Relaxed structures from a DFT study of the aqueous cleavage of the Si-N bond of Si(NH2)3-NHBH2 (a cluster model of SiBN) by F⁻; 3 further explicit waters

They can include metastable forms and fragments. Learned potentials proposed many of the starting structures.

The reactants' complex (1 B, 1 F, 15 H, 4 N, 3 O and 1 Si atoms, charge -1, singlet), relaxed in B3LYP-D4 in a continuum of water:
25
pbc="F F F"
B 0.848 0.294 -2.188
N 0.323 0.052 -0.916
Si -0.692 -1.244 -0.331
N -1.198 -2.119 -1.711
N 0.249 -1.999 0.918
N -2.101 -0.685 0.493
F 0.85 2.105 1.155
O 0.918 0.068 2.829
O -1.773 2.196 0.904
O 2.829 2.922 -0.299
H 1.551 1.263 -2.381
H 0.616 -0.455 -3.11
H 0.575 0.741 -0.193
H -0.559 -2.285 -2.484
H -1.83 -2.909 -1.59
H -0.196 -2.759 1.434
H 1.192 -2.291 0.658
H -2.998 -0.728 0.011
H -2.22 -0.919 1.477
H 0.918 0.861 2.233
H 0.676 -0.674 2.223
H -1.941 1.24 0.74
H -0.787 2.235 1.005
H 2.066 2.614 0.269
H 2.683 2.475 -1.146

The products' complex (1 B, 1 F, 15 H, 4 N, 3 O and 1 Si atoms, charge -1, singlet), relaxed in B3LYP-D4 in a continuum of water:
25
pbc="F F F"
B 0.964 1.929 2.275
N 1.654 0.999 1.518
Si -0.726 -1.187 -0.504
N -1.054 -1.688 1.141
N -1.821 0.556 -0.01
N -1.961 -1.45 -1.715
F -0.009 -2.73 -0.859
O 2.91 -1.278 -1.177
O 0.455 2.113 -1.821
O 0.569 -0.262 -0.83
H 1.491 2.457 3.231
H -0.176 2.217 1.977
H 2.611 0.729 1.731
H -0.515 -2.475 1.496
H 0.485 1.172 -1.421
H -1.849 1.202 -0.801
H -2.788 0.378 0.272
H -1.762 -2.14 -2.435
H -2.476 -0.67 -2.114
H 1.958 -0.924 -1.043
H 2.818 -2.241 -1.177
H 0.51 2.705 -1.057
H -1.175 -0.997 1.876
H -1.372 1.067 0.755
H 1.257 0.518 0.693

An intermediate (1 B, 1 F, 15 H, 4 N, 3 O and 1 Si atoms, charge -1, singlet), relaxed in B3LYP-D4 in a continuum of water:
25
pbc="F F F"
B 0.779 3.102 -1.663
N 1.1 1.86 -1.136
Si 0.127 0.742 -0.064
N -0.96 -0.608 1.212
N 0.012 1.836 1.272
N -1.186 0.455 -1.2
F 0.453 -2.909 0.131
O -0.819 -2.237 -2.11
O 1.081 -3.262 2.621
O 1.333 -0.425 -0.063
H 1.564 3.706 -2.369
H -0.302 3.607 -1.426
H 2.019 1.496 -1.383
H 1.052 -1.366 0.052
H -0.909 -1.563 0.839
H -0.628 1.721 2.052
H 0.288 2.806 1.153
H -1.238 1.109 -1.98
H -2.126 0.313 -0.833
H -0.952 -1.281 -1.884
H 0.842 -3.129 1.661
H -0.346 -2.584 -1.314
H -1.946 -0.37 1.346
H 1.298 -2.375 2.944
H -0.536 -0.645 2.142

An intermediate (1 B, 1 F, 15 H, 4 N, 3 O and 1 Si atoms, charge -1, singlet), relaxed in B3LYP-D4 in a continuum of water:
25
pbc="F F F"
B 1.206 -0.84 2.542
N -0.02 -0.723 1.907
Si -0.767 0.416 0.633
N 0.794 1.127 0.194
N -1.342 -0.948 -0.346
N -1.841 1.155 1.789
F -1.516 1.491 -0.639
O -0.796 1.113 -3.227
O 2.501 -0.287 -1.418
O 0.247 -1.441 -2.571
H 2.135 -0.102 2.277
H 1.386 -1.693 3.393
H -0.71 -1.399 2.242
H 1.453 1.193 0.969
H 0.725 2.043 -0.247
H -1.436 -1.838 0.141
H -2.203 -0.77 -0.862
H -2.357 1.998 1.554
H -1.644 1.096 2.783
H -1.078 1.308 -2.306
H -0.399 0.218 -3.148
H 2.985 -0.877 -0.821
H 1.857 0.216 -0.82
H -0.315 -1.315 -1.748
H 1.134 -1.14 -2.271

A reactant or product on its own (1 B, 9 H, 4 N and 1 Si atoms, singlet), relaxed in B3LYP-D4 in a continuum of water:
15
pbc="F F F"
B -1.792 -0.699 -1.398
N -0.487 -0.235 -1.204
Si 0.379 0.171 0.274
N 2.017 0.175 -0.251
N -0.221 -0.926 1.448
N 0.152 1.717 0.974
H -2.21 -0.87 -2.523
H -2.507 -0.931 -0.45
H 0.04 -0.042 -2.057
H 2.358 -0.573 -0.852
H 2.746 0.465 0.398
H -0.386 -1.901 1.21
H 0.069 -0.834 2.419
H 0.546 2.546 0.536
H -0.705 1.938 1.475
